Relaxed point defects in AlIn3O6 (Ia-3)

Each is one defect in a periodic cell, named by the atoms that it adds and removes. Nearby atoms may have rearranged, and its site needn't be the most stable one. Unless it was free, the lattice is the bulk crystal's, which may come from another functional.

O in place of one In atom (Al8In23O49, charge -2, atomic moments summing to 0.9 μB), loosely relaxed in r2SCAN+rVV10:
80
Lattice="0 0 -9.8192 0 9.8192 0 9.8192 0 0" pbc="T T T"
In 7.34 0.352 -9.779
In 2.47 4.534 -9.809
In 2.515 9.458 -9.695
In 0.018 7.351 -9.488
In 4.839 2.309 -9.319
O 3.133 1.287 -8.652
O 1.582 6.073 -8.655
O 6.1 6.481 -8.656
O 3.577 7.944 -8.708
O 8.184 8.587 -8.668
O 8.677 1.639 -8.614
O 1.152 3.284 -8.613
O 6.549 3.679 -8.637
O 3.693 3.761 -8.174
O 8.599 6.065 -8.203
O 6.218 1.194 -8.1
O 1.138 8.611 -8.148
In 9.446 0.003 -7.365
Al 2.464 2.425 -7.355
In 0.338 4.893 -7.377
In 5.256 4.896 -7.363
Al 7.39 7.3 -7.436
Al 2.453 7.372 -7.378
Al 7.38 2.462 -7.344
O 5.858 8.415 -7.066
O 1.165 1.186 -6.569
O 8.597 3.75 -6.54
O 3.67 6.022 -6.547
O 5.84 9.657 -6.379
O 6.111 3.289 -6.097
O 1.589 3.737 -6.079
O 6.528 6.157 -6.094
O 1.104 6.527 -6.122
O 8.507 8.189 -6.117
O 3.117 8.48 -6.056
O 8.242 1.245 -6.049
O 3.603 1.866 -6.038
In 4.795 7.446 -5.345
In 0.039 2.473 -5.248
In 2.537 0.35 -5.043
In 7.349 4.576 -4.905
In 2.44 5.269 -4.91
In 7.424 9.557 -4.834
In 4.891 2.458 -4.578
In 0.004 7.394 -4.574
O 6.082 8.209 -3.798
O 6.571 1.249 -3.669
O 1.212 1.629 -3.716
O 8.64 3.281 -3.698
O 3.24 3.721 -3.693
O 8.175 6.128 -3.74
O 3.732 6.56 -3.709
O 1.647 8.634 -3.736
O 3.724 1.172 -3.269
O 6.109 3.737 -3.255
O 1.192 6.108 -3.266
O 8.627 8.641 -3.249
In 0.411 0.004 -2.451
Al 2.48 2.429 -2.453
In 9.475 4.905 -2.461
Al 2.462 7.382 -2.454
Al 7.353 7.36 -2.473
In 5.26 0.008 -2.444
Al 7.359 2.46 -2.422
In 4.534 4.896 -2.444
O 1.209 3.714 -1.653
O 6.104 6.103 -1.675
O 3.716 8.639 -1.654
O 8.621 1.164 -1.638
O 1.674 1.181 -1.183
O 3.753 3.233 -1.175
O 8.189 3.688 -1.18
O 3.238 6.089 -1.212
O 8.631 6.536 -1.218
O 1.202 8.185 -1.194
O 6.563 8.606 -1.21
O 6.075 1.636 -1.146
In 0.042 2.418 -0.356
In 4.885 7.359 -0.336
In 7.341 5.223 -0.03

O in place of one In atom (Al8In23O49, charge -4, atomic moments summing to 0.9 μB), loosely relaxed in r2SCAN+rVV10:
80
Lattice="0 0 -9.8192 0 9.8192 0 9.8192 0 0" pbc="T T T"
In 2.485 4.526 -9.766
In 7.354 5.28 -9.813
In 7.161 0.377 -9.669
In 2.655 9.434 -9.722
In 9.816 7.407 -9.458
In 4.761 2.152 -9.279
O 3.505 7.757 -8.712
O 2.893 1.329 -8.554
O 8.652 1.658 -8.577
O 1.109 3.318 -8.562
O 6.581 3.754 -8.589
O 1.533 6.059 -8.645
O 6.1 6.591 -8.624
O 8.155 8.638 -8.627
O 8.582 6.123 -8.157
O 3.688 3.731 -8.129
O 1.152 8.63 -8.137
O 6.188 1.313 -7.961
In 9.445 0.025 -7.352
In 5.26 4.926 -7.382
Al 7.335 7.409 -7.352
Al 2.398 2.466 -7.26
Al 7.36 2.512 -7.299
In 0.29 4.915 -7.348
Al 2.408 7.345 -7.341
O 6.169 8.635 -6.565
O 1.127 1.188 -6.466
O 8.595 3.753 -6.476
O 3.684 6.026 -6.538
O 6.545 6.13 -6.083
O 1.148 6.492 -6.102
O 8.673 8.186 -6.111
O 3.115 8.503 -6.077
O 8.185 1.237 -6.014
O 3.601 1.848 -5.999
O 6.087 3.337 -6.043
O 1.555 3.727 -6.029
In 4.845 7.493 -5.366
In 9.807 2.437 -5.178
In 2.535 0.336 -4.98
In 7.337 4.602 -4.862
In 2.496 5.229 -4.906
In 7.294 9.47 -4.94
In 0.043 7.397 -4.567
In 4.927 2.431 -4.529
O 3.777 6.482 -3.755
O 6.574 1.213 -3.663
O 1.221 1.621 -3.67
O 8.651 3.303 -3.652
O 3.267 3.689 -3.655
O 8.22 6.128 -3.719
O 6.082 8.172 -3.723
O 1.654 8.608 -3.738
O 1.225 6.075 -3.273
O 8.654 8.658 -3.316
O 3.741 1.162 -3.229
O 6.135 3.754 -3.236
Al 2.493 7.312 -2.474
Al 7.397 7.396 -2.492
Al 2.497 2.41 -2.41
Al 7.414 2.473 -2.383
In 4.566 4.885 -2.388
In 9.516 4.919 -2.407
In 0.407 9.788 -2.413
In 5.281 0.057 -2.277
O 3.718 8.477 -1.851
O 8.671 1.177 -1.62
O 1.233 3.688 -1.62
O 6.131 6.118 -1.634
O 6.777 8.61 -1.269
O 1.711 1.152 -1.159
O 3.243 6.036 -1.2
O 8.681 6.547 -1.206
O 1.229 8.166 -1.178
O 6.219 1.857 -1.145
O 3.75 3.189 -1.125
O 8.261 3.741 -1.13
In 0.049 2.39 -0.316
In 4.98 7.533 -0.349
O 4.844 0.01 -0.06

Al in place of one O atom (Al9In24O47, charge +1), loosely relaxed in r2SCAN+rVV10:
80
Lattice="0 0 -9.8192 0 9.8192 0 9.8192 0 0" pbc="T T T"
In 2.543 9.428 -9.811
In 4.911 2.387 -9.558
In 9.816 7.398 -9.495
O 6.466 3.762 -8.674
O 3.525 7.78 -8.743
O 8.531 1.651 -8.606
O 1.096 3.314 -8.645
O 1.528 6.057 -8.63
O 6.111 6.645 -8.647
O 8.201 8.633 -8.635
O 8.575 6.11 -8.188
O 1.201 8.671 -8.183
O 3.331 1.276 -8.099
In 4.82 9.307 -7.933
O 5.956 1.446 -7.787
O 3.751 3.572 -7.78
Al 2.108 2.536 -7.401
In 5.264 5.093 -7.441
Al 2.394 7.326 -7.365
Al 7.421 7.369 -7.351
In 9.467 0.004 -7.345
Al 7.42 2.521 -7.335
In 0.25 4.971 -7.303
Al 4.633 2.224 -6.891
O 6.201 8.6 -6.569
O 1.212 1.21 -6.48
O 8.544 3.751 -6.502
O 3.669 6.092 -6.542
O 3.372 8.682 -6.242
O 8.2 1.226 -6.063
O 5.95 3.316 -6.134
O 1.525 3.715 -6.056
O 6.558 6.115 -6.09
O 1.181 6.556 -6.112
O 8.68 8.18 -6.121
In 4.891 7.409 -5.279
In 9.784 2.427 -5.163
In 2.609 0.364 -4.939
In 7.283 4.565 -4.868
In 2.463 5.238 -4.903
In 7.373 9.467 -4.909
In 0.03 7.386 -4.557
In 4.832 2.344 -4.343
O 8.186 6.11 -3.756
O 1.709 8.624 -3.794
O 6.584 1.181 -3.675
O 1.218 1.61 -3.668
O 8.597 3.27 -3.684
O 3.741 6.534 -3.743
O 6.107 8.161 -3.743
O 3.202 3.686 -3.636
O 1.207 6.085 -3.282
O 8.655 8.64 -3.292
O 6.078 3.692 -3.247
O 3.661 1.15 -3.027
In 4.536 4.916 -2.464
In 9.455 4.916 -2.469
Al 7.405 7.349 -2.512
Al 2.463 7.359 -2.504
Al 2.406 2.43 -2.379
Al 7.392 2.434 -2.442
In 0.41 9.794 -2.45
In 5.296 9.761 -2.423
O 6.132 6.052 -1.69
O 3.713 8.567 -1.725
O 8.637 1.139 -1.645
O 1.153 3.694 -1.646
O 6.649 8.548 -1.277
O 6.151 1.649 -1.2
O 8.165 3.697 -1.181
O 3.236 6.09 -1.242
O 8.661 6.541 -1.226
O 1.206 8.173 -1.232
O 3.668 3.305 -1.08
O 1.652 1.204 -1.038
In 4.938 7.355 -0.461
In 9.745 2.429 -0.359
In 2.326 4.629 -0.08
In 7.338 0.274 -0.035
In 7.358 5.28 -0.032

Al in place of one O atom (Al9In24O47, charge +3), loosely relaxed in r2SCAN+rVV10:
80
Lattice="0 0 -9.8192 0 9.8192 0 9.8192 0 0" pbc="T T T"
In 2.434 9.45 -9.814
In 4.937 2.494 -9.614
In 9.803 7.381 -9.479
O 1.126 3.331 -8.683
O 3.655 8.045 -8.679
O 8.588 1.639 -8.627
O 6.488 3.735 -8.645
O 1.611 6.093 -8.63
O 6.105 6.631 -8.643
O 8.176 8.64 -8.622
O 3.334 1.186 -8.408
O 8.59 6.102 -8.184
O 1.202 8.643 -8.164
O 5.946 1.324 -7.948
O 3.796 3.487 -7.817
Al 2.145 2.506 -7.461
In 4.606 9.438 -7.507
Al 7.483 2.489 -7.372
In 5.278 5.083 -7.436
Al 2.395 7.324 -7.354
In 0.291 4.97 -7.321
Al 7.415 7.363 -7.35
In 9.475 9.795 -7.328
Al 4.747 2.24 -6.936
O 3.686 6.093 -6.565
O 1.273 1.187 -6.529
O 8.576 3.741 -6.53
O 6.175 8.582 -6.544
O 8.205 1.212 -6.087
O 6.008 3.238 -6.141
O 1.577 3.696 -6.103
O 6.562 6.086 -6.086
O 1.175 6.548 -6.103
O 8.663 8.172 -6.104
O 3.28 8.612 -6.094
In 9.805 2.446 -5.205
In 4.926 7.328 -5.219
In 2.522 0.344 -4.874
In 7.33 4.554 -4.871
In 2.436 5.246 -4.899
In 7.391 9.461 -4.885
In 0.007 7.367 -4.535
In 4.872 2.371 -4.338
O 6.573 1.178 -3.676
O 1.195 1.62 -3.694
O 8.61 3.262 -3.7
O 3.227 3.682 -3.688
O 8.162 6.117 -3.742
O 3.715 6.544 -3.714
O 6.104 8.16 -3.704
O 1.668 8.612 -3.74
O 1.198 6.082 -3.261
O 8.624 8.636 -3.252
O 6.092 3.704 -3.24
O 3.654 1.142 -3.121
Al 7.389 2.439 -2.457
In 4.537 4.935 -2.481
In 9.429 4.924 -2.472
Al 2.435 7.371 -2.469
Al 7.384 7.352 -2.469
In 0.381 9.797 -2.453
Al 2.392 2.447 -2.427
In 5.278 9.748 -2.449
O 8.633 1.169 -1.673
O 1.148 3.711 -1.687
O 6.117 6.065 -1.671
O 3.696 8.637 -1.627
O 6.12 1.574 -1.17
O 8.138 3.695 -1.18
O 3.248 6.125 -1.211
O 8.642 6.553 -1.211
O 1.175 8.172 -1.207
O 6.568 8.577 -1.178
O 1.638 1.221 -1.098
O 3.661 3.329 -1.136
In 9.761 2.461 -0.396
In 4.908 7.332 -0.429
In 7.455 0.294 -0.079
In 2.297 4.644 -0.13
In 7.365 5.285 -0.027

Al in place of one O atom (Al9In24O47, charge +5), loosely relaxed in r2SCAN+rVV10:
80
Lattice="0 0 -9.8192 0 9.8192 0 9.8192 0 0" pbc="T T T"
In 9.787 7.366 -9.489
O 6.094 6.624 -8.672
O 3.658 8.132 -8.714
O 8.506 1.659 -8.639
O 1.159 3.267 -8.58
O 1.61 6.098 -8.649
O 8.164 8.635 -8.649
O 6.481 3.669 -8.519
O 5.556 1.186 -8.38
O 8.571 6.093 -8.19
O 1.212 8.678 -8.219
O 3.75 3.444 -8.107
In 5.233 5.151 -7.472
Al 2.36 7.333 -7.368
Al 7.414 7.375 -7.363
In 4.57 9.447 -7.434
In 9.452 9.804 -7.368
Al 4.905 2.404 -7.27
Al 7.649 2.574 -7.318
In 0.305 5.001 -7.319
Al 2.169 2.602 -7.2
O 3.647 6.073 -6.599
O 6.168 8.593 -6.555
O 1.185 1.196 -6.542
O 8.604 3.812 -6.464
O 3.697 1.577 -6.322
O 8.178 1.237 -6.123
O 5.992 3.116 -6.123
O 6.534 6.07 -6.102
O 1.16 6.575 -6.116
O 8.66 8.176 -6.134
O 3.24 8.564 -6.107
O 1.532 3.749 -5.998
In 9.781 2.431 -5.156
In 4.915 7.318 -5.232
In 2.423 0.282 -4.916
In 2.413 5.279 -4.88
In 7.399 9.444 -4.914
In 7.323 4.584 -4.845
In 9.795 7.348 -4.542
In 4.908 2.415 -4.367
O 6.571 1.178 -3.782
O 3.253 3.662 -3.755
O 1.629 8.573 -3.751
O 1.184 1.592 -3.673
O 8.613 3.267 -3.676
O 8.169 6.113 -3.73
O 3.701 6.546 -3.728
O 6.104 8.127 -3.736
O 3.677 1.107 -3.306
O 1.187 6.048 -3.267
O 8.601 8.64 -3.273
O 6.114 3.724 -3.243
Al 2.411 2.426 -2.474
Al 7.436 2.406 -2.505
In 4.523 4.958 -2.525
Al 2.409 7.323 -2.497
Al 7.383 7.347 -2.486
In 5.265 9.717 -2.54
In 0.362 9.772 -2.464
In 9.439 4.906 -2.44
O 8.681 1.164 -1.653
O 1.162 3.67 -1.656
O 6.112 6.035 -1.665
O 3.682 8.596 -1.712
O 6.187 1.538 -1.346
O 1.133 8.109 -1.262
O 3.669 3.3 -1.231
O 3.238 6.091 -1.197
O 8.637 6.552 -1.225
O 6.544 8.568 -1.221
O 1.725 1.196 -1.057
O 8.116 3.67 -1.125
In 4.905 7.334 -0.468
In 9.796 2.437 -0.346
In 7.413 0.276 -0.108
In 5.204 2.726 -0.104
In 2.34 4.569 -0.073
In 2.407 9.318 -0.126
In 7.386 5.308 -0.033

Al in place of one O atom (Al9In24O47, charge +4, atomic moments summing to 0.6 μB), loosely relaxed in r2SCAN+rVV10:
80
Lattice="0 0 -9.8192 0 9.8192 0 9.8192 0 0" pbc="T T T"
In 9.812 7.368 -9.496
O 8.55 1.646 -8.657
O 6.119 6.645 -8.688
O 3.637 7.931 -8.7
O 8.172 8.635 -8.66
O 1.167 3.262 -8.595
O 6.476 3.736 -8.572
O 1.587 6.058 -8.644
O 5.817 1.283 -8.17
O 8.58 6.102 -8.193
O 1.211 8.647 -8.198
O 3.754 3.404 -8.087
In 4.534 9.444 -7.588
In 5.242 5.171 -7.5
Al 7.572 2.516 -7.367
Al 2.364 7.3 -7.373
Al 7.4 7.384 -7.38
In 9.458 9.789 -7.376
In 0.28 4.972 -7.324
Al 4.886 2.403 -7.173
Al 2.159 2.58 -7.205
O 3.642 6.029 -6.577
O 6.123 8.61 -6.597
O 1.178 1.182 -6.544
O 8.57 3.764 -6.507
O 3.681 1.625 -6.218
O 8.162 1.216 -6.135
O 5.986 3.179 -6.096
O 6.528 6.092 -6.114
O 1.152 6.557 -6.116
O 8.638 8.172 -6.137
O 3.252 8.578 -6.145
O 1.516 3.742 -6.001
In 4.893 7.345 -5.257
In 9.755 2.418 -5.177
In 2.43 0.271 -4.919
In 7.323 4.591 -4.872
In 2.401 5.279 -4.869
In 7.373 9.443 -4.93
In 9.797 7.359 -4.55
In 4.898 2.424 -4.324
O 6.564 1.184 -3.766
O 1.181 1.593 -3.699
O 8.604 3.277 -3.694
O 3.24 3.672 -3.74
O 8.168 6.117 -3.745
O 3.704 6.554 -3.732
O 6.101 8.136 -3.749
O 1.636 8.573 -3.748
O 3.668 1.111 -3.279
O 1.182 6.072 -3.257
O 8.606 8.647 -3.282
O 6.117 3.734 -3.237
Al 2.399 2.425 -2.475
Al 7.428 2.421 -2.495
In 9.438 4.914 -2.454
In 4.527 4.958 -2.516
Al 2.419 7.34 -2.478
Al 7.385 7.353 -2.494
In 5.266 9.724 -2.523
In 0.377 9.77 -2.453
O 8.672 1.17 -1.678
O 1.16 3.685 -1.674
O 6.124 6.046 -1.682
O 3.697 8.599 -1.701
O 6.179 1.55 -1.305
O 3.672 3.299 -1.223
O 3.237 6.082 -1.212
O 8.647 6.564 -1.233
O 1.185 8.155 -1.22
O 6.554 8.575 -1.228
O 1.695 1.203 -1.104
O 8.137 3.68 -1.145
In 4.908 7.326 -0.478
In 9.807 2.437 -0.37
In 7.446 0.275 -0.123
In 2.332 4.57 -0.09
In 2.485 9.393 -0.051
In 5.119 2.626 -0.011
In 7.392 5.308 -0.04

In in place of one O atom (Al8In25O47, charge +1), loosely relaxed in r2SCAN+rVV10:
80
Lattice="0 0 -9.8192 0 9.8192 0 9.8192 0 0" pbc="T T T"
In 2.402 4.587 -9.817
In 2.515 9.461 -9.725
In 9.794 7.401 -9.461
In 4.893 2.455 -9.396
O 3.544 7.869 -8.72
O 8.604 1.678 -8.6
O 1.048 3.342 -8.631
O 6.517 3.801 -8.61
O 1.538 6.101 -8.635
O 6.046 6.651 -8.637
O 8.136 8.656 -8.592
In 5.499 8.908 -8.538
O 3.211 1.271 -8.379
O 8.573 6.122 -8.155
O 3.618 3.761 -8.128
O 1.156 8.681 -8.144
O 6.071 1.389 -7.912
Al 2.215 2.596 -7.481
In 5.217 4.98 -7.357
Al 2.4 7.37 -7.361
In 9.466 0.065 -7.335
Al 7.368 2.563 -7.302
In 0.289 4.973 -7.322
Al 7.484 7.321 -7.258
In 4.473 0.775 -6.641
O 1.286 1.253 -6.477
O 8.592 3.776 -6.498
O 3.674 6.13 -6.525
O 6.078 8.736 -6.523
O 6.032 3.379 -6.057
O 1.614 3.736 -6.089
O 6.551 6.184 -6.09
O 1.161 6.577 -6.103
O 8.64 8.21 -6.084
O 3.249 8.703 -6.136
O 8.222 1.251 -6.035
In 4.86 7.439 -5.265
In 0.003 2.491 -5.185
In 7.321 4.606 -4.87
In 2.456 5.274 -4.906
In 2.438 0.332 -4.783
In 7.39 9.515 -4.85
In 4.914 2.42 -4.474
In 9.811 7.37 -4.543
O 8.626 3.313 -3.677
O 3.235 3.662 -3.737
O 8.173 6.139 -3.73
O 3.725 6.55 -3.714
O 6.089 8.199 -3.737
O 1.622 8.587 -3.714
O 6.588 1.224 -3.648
O 1.165 1.626 -3.63
O 1.185 6.076 -3.283
O 8.642 8.654 -3.263
O 6.102 3.724 -3.245
O 3.677 1.18 -3.147
In 4.514 4.851 -2.486
Al 2.404 7.351 -2.479
Al 7.387 7.372 -2.497
In 5.282 0 -2.392
Al 2.443 2.44 -2.382
Al 7.364 2.5 -2.437
In 9.459 4.927 -2.434
In 0.375 9.791 -2.381
O 8.642 1.218 -1.671
O 6.109 6.037 -1.706
O 3.664 8.611 -1.716
O 1.196 3.717 -1.643
O 3.165 6.048 -1.28
O 6.654 8.582 -1.279
O 6.109 1.708 -1.155
O 8.161 3.729 -1.161
O 8.632 6.557 -1.199
O 1.184 8.178 -1.178
O 1.658 1.197 -1.068
O 3.709 3.263 -1.146
In 4.786 7.218 -0.6
In 9.787 2.482 -0.369
In 7.446 0.409 -0.106
In 7.337 5.305 -0.005

In in place of one O atom (Al8In25O47, charge +3), loosely relaxed in r2SCAN+rVV10:
80
Lattice="0 0 -9.8192 0 9.8192 0 9.8192 0 0" pbc="T T T"
In 4.912 2.478 -9.568
In 9.792 7.38 -9.479
O 1.042 3.361 -8.704
O 3.613 7.989 -8.724
O 8.602 1.644 -8.613
O 6.498 3.709 -8.611
O 1.597 6.09 -8.638
O 6.071 6.617 -8.625
O 8.159 8.63 -8.622
O 3.274 1.149 -8.518
O 8.573 6.103 -8.179
O 1.188 8.636 -8.174
O 5.986 1.218 -8.051
O 3.684 3.575 -8.014
In 4.683 9.325 -7.647
Al 2.061 2.521 -7.543
Al 7.459 2.49 -7.365
In 5.271 5.027 -7.404
Al 2.385 7.315 -7.37
In 0.281 4.984 -7.323
Al 7.413 7.35 -7.341
In 9.458 9.795 -7.34
In 4.475 2.023 -6.66
O 1.256 1.193 -6.565
O 3.69 6.095 -6.561
O 8.592 3.741 -6.529
O 6.191 8.578 -6.533
O 3.316 8.641 -6.151
O 8.193 1.213 -6.08
O 6.058 3.277 -6.059
O 1.59 3.697 -6.13
O 6.563 6.094 -6.08
O 1.177 6.556 -6.107
O 8.667 8.172 -6.099
In 9.808 2.449 -5.218
In 4.928 7.342 -5.226
In 2.514 0.322 -4.902
In 7.377 4.58 -4.87
In 2.444 5.249 -4.916
In 7.396 9.468 -4.88
In 0.007 7.367 -4.537
In 4.988 2.464 -4.146
O 1.668 8.61 -3.756
O 1.21 1.616 -3.723
O 8.646 3.273 -3.684
O 3.261 3.697 -3.706
O 8.179 6.133 -3.725
O 3.719 6.556 -3.717
O 6.105 8.177 -3.7
O 6.618 1.199 -3.644
O 1.209 6.08 -3.277
O 8.624 8.644 -3.252
O 3.679 1.139 -3.187
O 6.181 3.787 -3.137
In 9.455 4.935 -2.451
In 4.53 4.969 -2.458
Al 2.432 7.368 -2.478
Al 7.392 7.363 -2.456
In 0.374 9.806 -2.468
Al 2.4 2.453 -2.438
Al 7.436 2.457 -2.411
In 5.283 9.754 -2.434
O 8.628 1.162 -1.652
O 1.18 3.718 -1.685
O 6.125 6.082 -1.661
O 3.691 8.637 -1.641
O 6.106 1.606 -1.177
O 3.69 3.309 -1.182
O 8.17 3.704 -1.152
O 3.23 6.126 -1.209
O 8.634 6.55 -1.201
O 1.16 8.168 -1.228
O 6.566 8.592 -1.163
O 1.637 1.219 -1.141
In 9.769 2.451 -0.407
In 4.908 7.321 -0.446
In 2.358 4.611 -0.082
In 7.414 0.328 -0.033
In 7.352 5.274 -0.005
In 2.408 9.444 -0.021

In in place of one O atom (Al8In25O47, charge +5), loosely relaxed in r2SCAN+rVV10:
80
Lattice="0 0 -9.8192 0 9.8192 0 9.8192 0 0" pbc="T T T"
In 7.347 5.277 -9.808
In 4.971 2.555 -9.656
In 9.785 7.381 -9.473
O 1 3.398 -8.71
O 3.597 7.995 -8.738
O 8.627 1.619 -8.63
O 1.578 6.093 -8.642
O 6.058 6.663 -8.612
O 8.17 8.625 -8.611
O 6.477 3.699 -8.539
O 3.255 1.192 -8.365
O 8.555 6.094 -8.169
O 1.205 8.652 -8.157
O 6.009 1.169 -8.1
O 3.656 3.638 -8.032
In 4.844 9.197 -7.726
Al 1.99 2.574 -7.538
Al 7.523 2.448 -7.397
In 5.216 5.095 -7.428
Al 2.36 7.313 -7.403
In 0.253 5.005 -7.299
Al 7.447 7.338 -7.317
In 9.467 9.782 -7.328
In 4.517 2.044 -6.912
O 3.674 6.192 -6.56
O 1.276 1.219 -6.53
O 8.528 3.737 -6.508
O 6.26 8.557 -6.485
O 8.204 1.205 -6.088
O 1.57 3.716 -6.12
O 6.529 6.042 -6.068
O 1.181 6.58 -6.106
O 8.697 8.158 -6.087
O 3.463 8.817 -6.135
O 5.891 3.157 -5.972
In 9.791 2.454 -5.19
In 4.941 7.366 -5.193
In 2.401 0.253 -4.885
In 2.436 5.277 -4.915
In 7.364 4.583 -4.839
In 7.442 9.457 -4.85
In 9.812 7.338 -4.514
In 5.015 2.482 -4.105
O 3.267 3.672 -3.76
O 6.629 1.198 -3.66
O 1.189 1.596 -3.698
O 8.639 3.277 -3.673
O 8.17 6.128 -3.712
O 3.713 6.563 -3.714
O 6.128 8.163 -3.684
O 1.641 8.567 -3.734
O 3.697 1.092 -3.362
O 1.211 6.057 -3.264
O 8.631 8.632 -3.224
O 6.194 3.803 -3.117
Al 2.377 2.462 -2.466
In 4.527 4.984 -2.481
Al 2.418 7.359 -2.462
In 5.289 9.733 -2.463
Al 7.451 2.46 -2.409
In 9.442 4.937 -2.435
Al 7.396 7.352 -2.44
In 0.376 9.781 -2.432
O 8.645 1.165 -1.663
O 1.174 3.707 -1.704
O 6.123 6.063 -1.644
O 3.684 8.667 -1.639
O 6.118 1.587 -1.205
O 3.679 3.309 -1.221
O 3.227 6.128 -1.215
O 8.631 6.543 -1.186
O 1.167 8.167 -1.202
O 6.559 8.583 -1.16
O 1.689 1.225 -1.122
O 8.155 3.697 -1.126
In 4.9 7.318 -0.477
In 9.774 2.453 -0.419
In 7.456 0.296 -0.074
In 2.321 4.626 -0.113
In 2.409 9.447 0

In in place of one O atom (Al8In25O47, charge -1), loosely relaxed in r2SCAN+rVV10:
80
Lattice="0 0 -9.8192 0 9.8192 0 9.8192 0 0" pbc="T T T"
In 7.359 0.339 -9.802
In 4.906 2.511 -9.523
In 9.808 7.394 -9.511
O 3.196 1.26 -8.727
O 1.097 3.357 -8.686
O 6.629 3.71 -8.654
O 1.594 6.151 -8.675
O 3.724 8.179 -8.667
O 8.683 1.61 -8.588
O 6.131 6.602 -8.646
O 8.202 8.621 -8.642
O 3.806 4.029 -8.521
O 6.108 1.178 -8.219
O 8.6 6.107 -8.212
O 1.219 8.654 -8.233
Al 2.153 2.428 -7.583
Al 7.475 2.443 -7.406
In 0.32 4.976 -7.361
In 5.309 4.993 -7.444
Al 2.43 7.357 -7.402
Al 7.394 7.365 -7.382
In 4.519 9.755 -7.399
In 9.52 9.767 -7.339
O 1.295 1.163 -6.57
O 8.677 3.714 -6.557
O 3.7 6.109 -6.622
O 6.142 8.595 -6.604
In 4.296 2.539 -6.317
O 6.324 3.098 -6.151
O 1.586 3.706 -6.162
O 3.195 8.55 -6.152
O 8.281 1.15 -6.076
O 6.569 6.073 -6.101
O 1.188 6.548 -6.135
O 8.646 8.137 -6.125
In 0.052 2.432 -5.25
In 4.896 7.368 -5.314
In 2.506 5.218 -4.982
In 7.344 4.48 -4.907
In 7.345 9.464 -4.937
In 2.716 0.357 -4.818
In 0.025 7.363 -4.572
In 4.875 2.394 -3.884
O 8.167 6.085 -3.766
O 3.728 6.558 -3.764
O 1.68 8.63 -3.758
O 1.238 1.611 -3.72
O 8.672 3.232 -3.698
O 6.109 8.135 -3.731
O 6.673 1.148 -3.602
O 3.057 3.767 -3.567
O 1.209 6.094 -3.307
O 8.626 8.618 -3.292
O 6.207 3.776 -3.103
O 3.619 1.143 -2.773
In 0.356 0.004 -2.5
In 9.466 4.915 -2.502
In 4.511 4.977 -2.471
Al 7.385 7.34 -2.493
Al 2.446 7.371 -2.513
Al 7.444 2.425 -2.402
In 5.319 9.727 -2.421
Al 2.364 2.477 -2.346
O 6.107 6.1 -1.662
O 3.723 8.578 -1.678
O 8.612 1.144 -1.624
O 1.136 3.742 -1.613
O 1.171 8.181 -1.258
O 6.11 1.65 -1.193
O 3.715 3.308 -1.248
O 8.193 3.704 -1.184
O 3.219 6.171 -1.242
O 8.645 6.547 -1.244
O 6.599 8.574 -1.173
O 1.52 1.226 -1.129
In 9.756 2.458 -0.359
In 4.903 7.34 -0.369
In 2.403 4.646 -0.097
In 2.469 9.468 -0.09
In 7.369 5.271 -0.039

In in place of one O atom (Al8In25O47, charge +2, atomic moments summing to 0.8 μB), loosely relaxed in r2SCAN+rVV10:
80
Lattice="0 0 -9.8192 0 9.8192 0 9.8192 0 0" pbc="T T T"
In 7.327 5.29 -9.814
In 2.487 9.492 -9.736
In 9.804 7.391 -9.461
In 4.882 2.467 -9.424
O 3.657 8.023 -8.688
O 8.625 1.677 -8.614
O 1.056 3.358 -8.64
O 6.515 3.755 -8.609
O 1.603 6.137 -8.628
O 6.042 6.629 -8.62
O 8.068 8.664 -8.566
In 5.697 8.834 -8.506
O 3.228 1.265 -8.411
O 8.597 6.116 -8.15
O 1.157 8.679 -8.155
O 3.626 3.755 -8.142
O 6.068 1.243 -8.033
Al 2.224 2.593 -7.495
In 9.468 0.056 -7.33
Al 7.381 2.526 -7.327
In 5.214 4.948 -7.339
In 0.327 4.98 -7.319
Al 2.428 7.396 -7.343
Al 7.535 7.257 -7.189
In 4.452 0.725 -6.673
O 1.289 1.251 -6.501
O 8.602 3.768 -6.523
O 3.691 6.144 -6.532
O 6.072 8.733 -6.466
O 8.206 1.238 -6.057
O 6.043 3.315 -6.095
O 1.635 3.733 -6.101
O 6.552 6.158 -6.07
O 1.164 6.59 -6.095
O 8.649 8.207 -6.061
O 3.241 8.7 -6.119
In 0.005 2.497 -5.208
In 4.863 7.435 -5.233
In 7.332 4.576 -4.882
In 2.449 5.284 -4.907
In 2.422 0.334 -4.791
In 7.392 9.517 -4.822
In 4.902 2.411 -4.503
In 9.799 7.365 -4.514
O 3.236 3.669 -3.756
O 6.571 1.225 -3.653
O 1.157 1.637 -3.651
O 8.625 3.311 -3.691
O 8.148 6.136 -3.717
O 3.713 6.563 -3.704
O 6.083 8.203 -3.673
O 1.607 8.595 -3.709
O 6.093 3.726 -3.27
O 1.176 6.082 -3.275
O 3.663 1.183 -3.171
O 8.612 8.653 -3.211
Al 7.354 2.514 -2.465
In 4.512 4.857 -2.502
Al 2.388 7.362 -2.477
Al 7.357 7.364 -2.461
In 5.251 0.011 -2.396
Al 2.435 2.458 -2.408
In 9.443 4.935 -2.439
In 0.377 9.806 -2.394
O 8.652 1.253 -1.712
O 1.193 3.738 -1.658
O 6.085 6.052 -1.681
O 3.65 8.631 -1.684
O 3.139 6.055 -1.284
O 6.098 1.695 -1.163
O 3.707 3.275 -1.169
O 8.145 3.735 -1.169
O 8.603 6.574 -1.177
O 1.174 8.193 -1.172
O 1.648 1.22 -1.086
O 6.554 8.613 -1.134
In 4.728 7.195 -0.574
In 9.798 2.512 -0.388
In 7.509 0.466 -0.156
In 2.402 4.585 -0.007
